Relaxed structures from a DFT study of a regular Si-Si bond near the interface of SiO2 on Si(001)

They can include metastable forms and reference structures, such as a clean host or a free molecule. Learned potentials proposed many of the starting structures, and made any amorphous part.

A reaction's end (ClH7O86Si166), relaxed in r2SCAN:
260
Lattice="12.1738 0 0 0 12.1738 0 -0.3008 0.1299 29.8115" pbc="T T T"
O 0.966 8.322 0.018
O 5.979 6.082 0.12
Si 9.369 11.278 0.114
O 3.792 1.39 0.239
Si 2.461 8.95 0.412
O 10.421 10.113 0.489
Si 2.24 0.932 0.556
Si 7.123 10.588 0.633
Si 5.274 1.924 0.704
Si 4.487 5.563 0.65
Si 7.461 6.637 0.691
Si 11.726 7.683 0.658
Si 11.952 3.947 0.807
Si 9.568 3.316 0.917
O 9.886 0.337 1.013
Si 2.319 10.987 1.688
Si 3.521 7.35 1.839
Si 6.116 0.093 1.933
Si 7.205 8.612 1.943
Si 10.906 9.449 1.932
Si 1.125 2.438 1.994
Si 4.827 3.745 2.078
Si 8.427 4.996 2.061
Si 12.1 5.901 2.05
Si 9.675 1.416 2.229
Si 0.516 10.425 3.177
Si 4.174 11.57 3.154
Si 2.934 3.149 3.339
Si 1.776 6.664 3.292
Si 5.328 8.024 3.252
Si 9.041 9.11 3.343
Si 7.811 0.707 3.438
Si 6.648 4.298 3.419
Si 10.243 5.58 3.432
Si 11.584 1.79 3.478
Si 3.553 1.226 4.579
Si 1.129 8.568 4.567
Si 4.752 9.817 4.641
Si 10.875 3.69 4.717
Si 2.369 4.927 4.741
Si 5.993 6.192 4.653
Si 8.443 10.979 4.678
Si -0.047 12.114 4.742
Si 7.208 2.495 4.798
Si 9.646 7.37 4.789
Si 1.783 0.618 6.032
Si 5.338 1.843 6.034
Si 11.524 7.986 6.039
Si 2.934 9.172 5.991
Si 6.596 10.382 6.021
Si 9.063 3.082 6.096
Si 0.523 4.316 6.063
Si 4.205 5.54 6.054
Si 7.795 6.75 6.078
Si 10.261 11.565 6.062
Si 9.669 1.237 7.412
Si 1.144 2.463 7.382
Si 4.778 3.685 7.394
Si 8.427 4.914 7.427
Si -0.074 6.146 7.405
Si 3.567 7.365 7.392
Si 7.2 8.573 7.424
Si 10.878 9.767 7.437
Si 2.359 10.978 7.399
Si 5.988 12.204 7.392
Si 7.824 0.644 8.748
Si 11.495 1.865 8.756
Si 2.958 3.086 8.751
Si 6.599 4.28 8.772
Si 10.269 5.53 8.761
Si 1.752 6.735 8.759
Si 5.386 7.949 8.782
Si 9.04 9.152 8.785
Si 0.53 10.404 8.772
Si 4.174 11.583 8.761
Si -0.076 0.061 10.131
Si 3.561 1.254 10.104
Si 7.232 2.465 10.126
Si 10.895 3.699 10.117
Si 2.37 4.907 10.121
Si 5.984 6.101 10.144
Si 9.633 7.311 10.147
Si 1.12 8.556 10.105
Si 4.782 9.774 10.13
Si 8.434 11.003 10.114
Si 1.746 0.667 11.494
Si 5.39 1.85 11.457
Si 9.06 3.108 11.478
Si 0.566 4.282 11.482
Si 4.166 5.502 11.529
Si 7.812 6.683 11.52
Si 11.475 7.93 11.468
Si 2.945 9.144 11.454
Si 6.609 10.399 11.473
Si 10.258 11.631 11.467
Si 9.678 1.301 12.832
Si -0.037 6.105 12.82
Si 7.185 8.553 12.8
Si 10.829 9.771 12.778
Si 2.33 10.966 12.782
Si 5.994 12.225 12.837
Si 1.184 2.488 12.902
Si 4.802 3.643 12.855
Si 8.442 4.868 12.93
Si 3.527 7.354 12.864
Si 8.988 9.201 14.13
Si 0.496 10.325 14.101
Si 4.142 11.552 14.142
Si 7.827 0.747 14.169
Si 11.494 1.905 14.222
Si 10.354 5.512 14.198
Si 5.369 7.982 14.176
Si 3.049 3.014 14.295
Si 6.571 4.227 14.286
Si 1.733 6.701 14.26
Si 9.718 7.404 15.444
Si -0.101 12.155 15.427
Si 5.967 6.165 15.498
Si 8.368 11.068 15.45
Si 3.595 1.103 15.634
Si 10.92 3.711 15.65
Si 2.502 4.894 15.608
Si 1.045 8.547 15.572
Si 4.773 9.782 15.566
Si 7.144 2.391 15.75
Si 7.937 6.591 16.651
Si 10.28 11.444 16.735
Si 1.781 0.104 16.805
Si 2.826 9.352 16.833
Si 6.442 10.925 16.794
Si 8.878 3.552 16.888
Si 0.683 4.328 16.933
Si 11.243 8.465 16.901
Si 5.541 1.047 17.01
Si 4.299 5.571 17.029
O 8.284 5.064 17.13
O 10.731 9.963 17.272
O 2.323 10.823 17.332
O 0.396 5.787 17.599
H 4.791 4.346 17.729
H 10.037 0.159 17.902
O 7.838 7.621 17.913
O 1.275 0.776 18.197
O 1.058 3.364 18.2
O 3.056 8.422 18.178
O 6.887 10.156 18.192
O 9.199 3.098 18.43
O 11.334 7.843 18.41
Si 4.132 7.297 18.668
Si 11.701 6.34 18.843
Si 7.021 8.667 18.822
Si 1.601 2.1 19.044
O 10.363 5.458 18.975
O 5.526 8.073 18.968
Si 4.62 1.348 19.212
O 3.212 2.197 19.245
Si 9.659 4.143 19.591
O 4.332 12.024 19.811
O 5.643 2.127 20.203
O 0.407 6.314 20.177
O 3.707 6.718 20.15
O 7.826 8.782 20.215
O 0.798 1.966 20.441
O 10.761 3.395 20.464
O 8.405 4.642 20.452
H 2.133 11.028 20.601
O 6.065 5.723 20.796
O 8.704 11.136 21.048
O 10.6 0.855 21.136
O 8.026 1.482 21.109
H 2.4 7.976 21.091
Si 3.467 11.401 21.061
Si 11.542 2.184 21.159
Si 4.705 6.362 21.402
Si 6.568 2.03 21.527
Si 7.264 4.93 21.534
Si 8.125 9.698 21.514
Si 9.118 0.406 21.629
Si 0.539 6.936 21.659
O 1.694 8.059 21.741
O 4.21 10.104 21.68
O 6.727 3.522 22.132
O 11.312 7.619 22.069
O 3.364 0.361 22.216
O 5.069 7.71 22.203
O 4.013 5.247 22.341
O 6.731 9.833 22.312
O 9.216 9.061 22.502
O 5.882 1.071 22.649
O 0.822 5.673 22.628
Si 5.244 9.271 22.589
O 11.799 2.67 22.676
O 7.758 5.85 22.774
O 9.036 0.387 23.248
Si 4.357 1.135 23.223
O 3.926 2.687 23.189
O 9.972 4.614 23.18
Si 10.388 8.24 23.223
Si 3.889 4.234 23.598
Si 10.988 3.513 23.792
Si 8.944 5.665 23.861
O 9.707 7.063 24.115
Si 1.08 5.288 24.167
O 11.292 9.146 24.223
O 4.994 9.453 24.189
O 2.465 4.492 24.305
O 11.327 0.241 24.442
Si 9.852 0.889 24.541
O 10.032 2.489 24.588
O 4.268 0.448 24.695
O -0.094 4.298 24.688
O 5.052 4.525 24.696
O 1.722 11.986 24.95
O 1.123 6.645 25.031
O 4.804 7.074 25.103
O 8.38 5.115 25.269
Si 5.438 8.523 25.444
O 7.065 8.516 25.607
Si 0.244 12.151 25.59
Si 11.185 9.377 25.832
Si 3.103 12.266 25.765
O 9.101 0.45 25.883
Si 4.941 5.653 25.853
O 9.594 9.437 26.1
O -0.228 10.748 26.288
Si 1.112 7.362 26.476
O 2.262 8.503 26.499
O 0.345 1.303 26.554
O 11.861 8.13 26.636
Si 8.076 9.291 26.619
O 2.927 1.375 26.748
Si 7.725 5.105 26.74
O 6.277 5.81 26.742
O 3.31 10.989 26.729
O 3.675 5.298 26.77
O 7.468 10.782 26.81
O 4.818 8.966 26.879
O 7.4 3.606 27.222
Si 8.3 12.124 27.174
Cl 10.685 3.476 27.339
Si 3.32 9.464 27.255
Si 1.573 1.925 27.462
O 1.798 3.542 27.613
O 1.369 6.197 27.595
O 7.296 1.074 27.736
H 10.291 4.622 27.772
Si 2.484 5.014 27.815
O 8.724 5.913 27.754
O 8.169 8.506 28.031
Si 7.249 2.538 28.416
O 9.333 11.752 28.361
Si 8.726 7.188 28.806
O 3.012 9.369 28.845
O 1.258 1.228 28.894
O 5.832 2.589 29.214
H 6.035 10.499 29.202
H 0.036 4.41 29.294
O 3.168 5.172 29.278
O 10.264 7.42 29.338
O 8.468 2.829 29.425

A reaction's end (ClH7O86Si166), relaxed in r2SCAN:
260
Lattice="12.1738 0 0 0 12.1738 0 -0.3008 0.1299 29.8115" pbc="T T T"
H 8.761 6.733 0.069
Si 9.349 11.271 0.122
O 3.776 1.389 0.205
Si 2.224 0.944 0.539
Si 2.54 8.992 0.454
O 10.337 10.038 0.455
Si 5.275 1.905 0.637
O 5.454 6.659 0.599
Si 11.844 7.708 0.571
Si 7.085 10.624 0.612
Si 11.857 3.919 0.743
Si 4.152 5.64 0.826
Si 9.498 3.274 0.897
Si 7.091 6.517 0.862
O 9.914 0.257 1.088
Si 2.314 11.017 1.697
Si 6.077 0.106 1.94
Si 7.168 8.645 1.904
Si 10.892 9.405 1.884
Si 1.074 2.447 1.955
Si 4.785 3.735 2.025
Si 12.026 5.895 1.98
Si 3.322 7.41 2.043
Si 8.348 4.946 2.117
Si 9.643 1.396 2.242
Si 0.473 10.427 3.154
Si 4.147 11.581 3.173
Si 2.892 3.145 3.309
Si 5.28 8.03 3.274
Si 9.018 9.085 3.313
Si 7.775 0.695 3.445
Si 6.563 4.263 3.446
Si 10.191 5.576 3.416
Si 1.584 6.688 3.392
Si 11.551 1.807 3.473
Si 3.505 1.235 4.583
Si 1.015 8.603 4.626
Si 10.845 3.699 4.713
Si 2.312 4.917 4.736
Si 5.942 6.186 4.662
Si 4.717 9.821 4.662
Si 8.411 10.957 4.665
Si 12.085 12.117 4.725
Si 7.153 2.469 4.814
Si 9.599 7.361 4.786
Si 1.737 0.612 6.03
Si 5.286 1.832 6.05
Si 2.881 9.169 5.996
Si 6.566 10.379 6.029
Si 9.021 3.085 6.087
Si 0.484 4.304 6.075
Si 4.148 5.539 6.052
Si 7.751 6.738 6.077
Si 11.438 8.003 6.084
Si 10.221 11.563 6.054
Si 9.629 1.238 7.403
Si 1.101 2.452 7.39
Si 4.734 3.686 7.395
Si 8.389 4.909 7.429
Si 12.059 6.144 7.41
Si 3.519 7.362 7.396
Si 7.161 8.565 7.426
Si 2.316 10.976 7.403
Si 5.95 12.197 7.402
Si 10.814 9.783 7.466
Si 7.788 0.645 8.749
Si 11.452 1.856 8.759
Si 2.919 3.079 8.754
Si 6.56 4.278 8.771
Si 10.231 5.524 8.765
Si 1.711 6.731 8.767
Si 5.345 7.943 8.781
Si 8.986 9.153 8.805
Si 0.489 10.402 8.78
Si 4.135 11.573 8.767
Si 12.061 0.058 10.138
Si 3.53 1.249 10.107
Si 7.199 2.465 10.126
Si 10.861 3.694 10.12
Si 2.336 4.901 10.125
Si 5.951 6.098 10.145
Si 1.085 8.554 10.111
Si 4.746 9.767 10.135
Si 8.389 11.006 10.125
Si 9.6 7.307 10.151
Si 1.714 0.662 11.496
Si 5.361 1.845 11.458
Si 9.029 3.103 11.479
Si 0.535 4.275 11.485
Si 4.136 5.495 11.532
Si 7.78 6.678 11.523
Si 11.443 7.925 11.472
Si 2.913 9.137 11.46
Si 6.57 10.398 11.482
Si 10.223 11.623 11.473
Si 9.65 1.297 12.833
Si -0.061 6.101 12.821
Si 7.157 8.549 12.803
Si 10.801 9.764 12.783
Si 2.302 10.962 12.784
Si 5.964 12.224 12.844
Si 1.16 2.483 12.905
Si 4.782 3.638 12.859
Si 8.418 4.864 12.932
Si 3.503 7.347 12.868
Si 8.962 9.192 14.134
Si 0.471 10.319 14.104
Si 4.114 11.547 14.146
Si 7.802 0.745 14.172
Si 11.47 1.895 14.22
Si 10.333 5.506 14.198
Si 5.347 7.973 14.181
Si 3.03 3.006 14.295
Si 6.553 4.22 14.292
Si 1.71 6.694 14.263
Si 9.7 7.397 15.447
Si 8.35 11.064 15.446
Si -0.122 12.149 15.432
Si 5.959 6.158 15.505
Si 3.577 1.099 15.639
Si 10.909 3.704 15.643
Si 2.492 4.888 15.605
Si 1.028 8.542 15.576
Si 4.752 9.777 15.566
Si 7.134 2.389 15.761
Si 7.929 6.581 16.665
Si 10.258 11.437 16.738
Si 1.763 0.098 16.808
Si 2.811 9.347 16.838
Si 6.425 10.922 16.786
Si 8.88 3.546 16.895
Si 0.675 4.315 16.926
Si 11.227 8.46 16.901
Si 5.529 1.039 17.009
Si 4.288 5.566 17.029
O 8.283 5.056 17.152
O 10.707 9.954 17.274
O 2.305 10.818 17.338
O 0.378 5.783 17.567
H 4.774 4.339 17.732
H 10.012 0.149 17.907
O 7.835 7.618 17.922
O 1.26 0.776 18.198
O 1.055 3.366 18.205
O 3.051 8.416 18.184
O 6.877 10.158 18.183
O 9.243 3.084 18.426
O 11.328 7.836 18.409
Si 4.134 7.294 18.664
Si 11.715 6.336 18.832
Si 7.018 8.674 18.821
Si 1.604 2.098 19.042
O 10.385 5.45 19.001
O 5.525 8.076 18.968
Si 4.622 1.335 19.216
O 3.215 2.187 19.235
Si 9.689 4.122 19.599
O 4.338 12.015 19.826
O 0.468 6.315 20.135
O 3.726 6.703 20.146
O 5.644 2.121 20.202
O 7.824 8.811 20.21
O 8.411 4.604 20.432
O 0.824 1.962 20.451
O 10.788 3.385 20.486
H 2.154 10.992 20.616
O 6.091 5.717 20.802
O 10.622 0.855 21.142
O 8.032 1.478 21.094
H 2.464 7.972 21.076
O 8.715 11.144 21.119
Si 3.487 11.371 21.076
Si 11.575 2.177 21.181
Si 4.719 6.337 21.397
Si 6.575 2.024 21.522
Si 7.289 4.912 21.526
Si 8.135 9.691 21.531
Si 9.136 0.431 21.648
Si 0.594 6.935 21.618
O 1.753 8.052 21.721
O 4.243 10.073 21.681
O 11.369 7.637 22.003
O 6.735 3.514 22.132
O 3.382 0.313 22.247
O 5.076 7.674 22.222
O 4.014 5.21 22.312
O 6.751 9.794 22.35
O 9.236 9.019 22.481
O 5.892 1.067 22.648
O 0.855 5.666 22.589
Si 5.258 9.235 22.605
O 11.857 2.64 22.705
O 7.829 5.825 22.753
O 10.06 4.561 23.081
Si 4.371 1.116 23.235
O 3.901 2.657 23.182
Si 10.445 8.23 23.172
O 9.073 0.502 23.266
Si 3.89 4.209 23.579
Si 11.061 3.516 23.808
Si 9.057 5.619 23.789
Si 1.123 5.332 24.139
O 9.815 7.019 24.055
O 11.336 9.165 24.157
O 4.997 9.403 24.205
O 2.486 4.503 24.313
O 11.402 0.26 24.392
Si 9.936 0.923 24.557
O 4.312 0.447 24.717
O 10.152 2.52 24.7
O -0.067 4.374 24.7
O 5.066 4.487 24.656
O 1.229 6.731 24.931
O 1.782 11.958 24.988
O 8.597 4.987 25.187
O 4.791 7.037 25.178
Si 5.462 8.482 25.461
O 7.095 8.472 25.579
Si 0.287 12.163 25.571
Si 5.036 5.585 25.843
Si 11.238 9.38 25.768
Si 3.158 12.262 25.8
O 9.216 0.381 25.879
O 9.646 9.364 26.046
O -0.225 10.764 26.253
Si 1.207 7.401 26.401
O 0.369 1.328 26.523
O 6.491 5.735 26.503
O 2.339 8.55 26.521
Si 7.921 5.006 26.645
O -0.226 8.146 26.553
Si 8.135 9.22 26.578
O 2.958 1.383 26.761
O 7.557 10.71 26.81
O 3.395 11.009 26.79
O 3.865 5.187 26.885
O 4.898 8.97 26.904
O 7.603 3.487 27.107
Si 8.37 12.07 27.146
Si 3.409 9.477 27.304
Si 1.592 1.932 27.448
O 1.464 6.19 27.457
O 7.326 1.008 27.627
O 1.807 3.55 27.598
O 8.974 5.857 27.588
Si 2.537 5.006 27.796
O 8.27 8.386 27.973
Si 7.309 2.46 28.336
O 9.364 11.767 28.384
Si 9.119 7.142 28.564
O 1.244 1.232 28.873
O 3.131 9.359 28.9
O 10.62 7.487 29.044
O 5.867 2.399 29.116
H -0.2 4.297 29.149
Cl 6.633 5.095 29.199
H 6.009 10.536 29.174
O 3.021 5.234 29.328
O 8.531 2.688 29.373
O 0.774 8.498 29.804

A reaction's end (ClH7O86Si166), relaxed in r2SCAN:
260
Lattice="12.1738 0 0 0 12.1738 0 -0.3008 0.1299 29.8115" pbc="T T T"
O 0.964 8.329 0.018
O 5.978 6.087 0.117
Si 9.364 11.28 0.121
O 3.782 1.392 0.233
Si 2.459 8.954 0.416
Si 2.231 0.93 0.549
O 10.421 10.119 0.492
Si 4.488 5.563 0.643
Si 7.12 10.59 0.637
Si 5.264 1.927 0.695
Si 7.46 6.644 0.691
Si 11.722 7.693 0.657
Si 11.937 3.951 0.801
Si 9.559 3.312 0.92
O 9.886 0.336 1.02
Si 2.315 10.99 1.69
Si 3.517 7.348 1.835
Si 6.111 0.099 1.929
Si 7.199 8.614 1.946
Si 10.906 9.456 1.936
Si 1.118 2.442 1.983
Si 12.092 5.905 2.043
Si 4.824 3.746 2.074
Si 8.422 4.999 2.057
Si 9.675 1.417 2.236
Si 0.514 10.431 3.18
Si 4.171 11.574 3.153
Si 2.928 3.15 3.332
Si 1.77 6.665 3.288
Si 5.322 8.025 3.252
Si 9.037 9.114 3.343
Si 7.805 0.71 3.437
Si 6.644 4.3 3.416
Si 10.238 5.582 3.428
Si 11.585 1.794 3.477
Si 3.549 1.231 4.576
Si 1.126 8.57 4.565
Si 4.747 9.82 4.639
Si 10.873 3.694 4.714
Si 2.365 4.929 4.736
Si 5.989 6.193 4.651
Si 8.438 10.983 4.678
Si -0.047 12.119 4.744
Si 7.204 2.498 4.797
Si 9.642 7.372 4.786
Si 1.782 0.622 6.033
Si 5.334 1.847 6.032
Si 11.52 7.988 6.037
Si 2.93 9.175 5.99
Si 6.592 10.384 6.02
Si 9.06 3.085 6.094
Si 0.521 4.319 6.061
Si 4.201 5.542 6.051
Si 7.791 6.752 6.075
Si 10.258 11.569 6.06
Si 5.984 0.033 7.39
Si 9.666 1.24 7.411
Si 1.141 2.467 7.381
Si 4.775 3.688 7.392
Si 8.424 4.917 7.425
Si 12.097 6.148 7.403
Si 3.564 7.367 7.389
Si 7.197 8.575 7.422
Si 10.875 9.77 7.434
Si 2.357 10.981 7.398
Si 7.82 0.647 8.745
Si 11.492 1.868 8.754
Si 2.955 3.09 8.75
Si 6.596 4.283 8.769
Si 10.266 5.532 8.759
Si 1.75 6.738 8.758
Si 5.383 7.951 8.78
Si 9.037 9.154 8.783
Si 0.527 10.407 8.771
Si 4.172 11.585 8.761
Si -0.078 0.064 10.129
Si 3.559 1.257 10.103
Si 7.229 2.468 10.123
Si 10.893 3.703 10.116
Si 2.368 4.91 10.12
Si 5.982 6.104 10.142
Si 9.631 7.313 10.145
Si 1.118 8.559 10.103
Si 4.78 9.777 10.129
Si 8.431 11.006 10.111
Si 1.743 0.669 11.492
Si 5.389 1.853 11.456
Si 9.058 3.111 11.475
Si 0.564 4.285 11.48
Si 4.165 5.505 11.528
Si 7.81 6.686 11.518
Si 11.473 7.933 11.466
Si 2.943 9.146 11.452
Si 6.607 10.402 11.472
Si 10.255 11.633 11.465
Si 5.992 0.055 12.836
Si 9.675 1.304 12.829
Si -0.039 6.109 12.819
Si 7.183 8.555 12.799
Si 10.826 9.772 12.775
Si 2.328 10.968 12.779
Si 1.182 2.492 12.9
Si 4.803 3.646 12.855
Si 8.441 4.871 12.928
Si 3.526 7.356 12.863
Si 8.986 9.203 14.129
Si 0.495 10.327 14.096
Si 4.14 11.554 14.14
Si 7.825 0.751 14.169
Si 11.492 1.908 14.217
Si 10.352 5.516 14.196
Si 5.368 7.983 14.176
Si 3.048 3.017 14.293
Si 6.572 4.23 14.287
Si 1.732 6.703 14.258
Si 9.717 7.407 15.445
Si 8.367 11.071 15.447
Si -0.104 12.156 15.42
Si 5.969 6.168 15.5
Si 3.592 1.105 15.632
Si 10.919 3.714 15.645
Si 2.503 4.896 15.605
Si 1.045 8.55 15.569
Si 4.772 9.785 15.564
Si 7.144 2.395 15.753
Si 7.938 6.594 16.657
Si 10.278 11.447 16.731
Si 1.775 0.106 16.8
Si 2.825 9.357 16.831
Si 6.442 10.927 16.792
Si 8.882 3.556 16.891
Si 0.681 4.33 16.928
Si 11.244 8.471 16.898
Si 5.539 1.046 17.006
Si 4.299 5.576 17.028
O 8.287 5.068 17.139
O 10.73 9.967 17.271
O 2.32 10.828 17.332
O 0.393 5.791 17.591
H 4.789 4.352 17.732
H 10.035 0.164 17.897
O 7.841 7.624 17.919
O 1.259 0.778 18.19
O 1.05 3.369 18.2
O 3.057 8.428 18.178
O 6.889 10.161 18.191
O 9.215 3.104 18.432
O 11.339 7.85 18.408
Si 4.133 7.303 18.664
Si 11.708 6.348 18.839
Si 7.022 8.674 18.824
Si 1.594 2.1 19.036
O 10.371 5.468 18.985
O 5.527 8.08 18.97
Si 4.612 1.341 19.205
O 3.203 2.189 19.235
Si 9.665 4.151 19.594
O 4.331 12.018 19.81
O 3.711 6.721 20.146
O 5.625 2.132 20.196
O 0.427 6.324 20.166
O 7.824 8.794 20.219
O 0.796 1.968 20.438
O 10.765 3.408 20.479
O 8.408 4.646 20.451
H 2.136 11.007 20.594
O 6.07 5.723 20.798
O 10.591 0.854 21.101
O 8.007 1.466 21.073
Si 11.537 2.178 21.148
H 2.411 7.986 21.096
O 8.715 11.128 21.104
Si 3.467 11.389 21.058
Si 4.705 6.358 21.397
Si 6.557 2.023 21.512
Si 7.265 4.925 21.533
Si 8.121 9.686 21.535
Si 9.113 0.422 21.622
Si 0.547 6.943 21.65
O 1.705 8.062 21.747
O 4.213 10.097 21.687
O 11.317 7.625 22.05
O 6.731 3.511 22.123
O 3.356 0.35 22.211
O 5.066 7.701 22.209
O 4.008 5.237 22.323
O 6.728 9.823 22.33
O 9.2 9.024 22.518
O 5.877 1.062 22.636
O 0.816 5.677 22.621
Si 5.239 9.261 22.601
O 11.777 2.623 22.684
O 7.76 5.833 22.782
O 9.045 0.498 23.243
Si 4.352 1.126 23.214
O 3.918 2.677 23.171
O 9.946 4.552 23.182
Si 10.392 8.215 23.22
Si 3.888 4.224 23.581
Si 11.011 3.506 23.791
Si 8.945 5.634 23.868
O 9.74 7.016 24.102
Si 1.092 5.301 24.159
O 11.289 9.123 24.223
O 4.99 9.436 24.201
O 2.465 4.486 24.287
O 11.327 0.198 24.432
Si 9.876 0.884 24.558
O 4.267 0.442 24.686
O 10.125 2.489 24.704
O -0.086 4.31 24.679
O 5.054 4.511 24.674
O 1.729 11.952 24.941
O 1.141 6.651 25.025
O 4.8 7.056 25.108
O 8.395 5.086 25.277
Si 5.435 8.502 25.457
O 7.062 8.498 25.626
Si 0.253 12.116 25.582
Si 4.942 5.627 25.844
Si 11.18 9.352 25.833
Si 3.105 12.254 25.759
O 9.106 0.458 25.89
O 9.588 9.418 26.096
O -0.229 10.721 26.285
H 10.332 2.996 26.362
O 0.346 1.274 26.533
Si 1.116 7.353 26.48
O 2.254 8.505 26.509
O 11.858 8.108 26.636
Si 8.071 9.29 26.628
O 2.917 1.364 26.735
O 6.274 5.773 26.729
O 3.324 10.982 26.727
Si 7.745 5.11 26.756
O 3.674 5.26 26.754
O 7.466 10.788 26.782
O 4.814 8.947 26.89
O 7.441 3.604 27.24
Si 8.29 12.124 27.174
Si 3.32 9.459 27.262
Si 1.561 1.91 27.452
Cl 10.697 3.577 27.466
O 1.791 3.526 27.61
O 1.381 6.185 27.589
O 7.283 1.075 27.723
O 8.69 5.978 27.74
Si 2.487 4.994 27.808
O 8.165 8.556 28.065
Si 7.242 2.533 28.422
O 9.318 11.752 28.364
Si 8.722 7.214 28.809
O 1.25 1.21 28.884
O 3.011 9.377 28.851
O 5.813 2.589 29.198
H 6.037 10.504 29.201
H 0.017 4.419 29.286
O 3.175 5.162 29.269
O 10.257 7.45 29.344
O 8.443 2.784 29.46
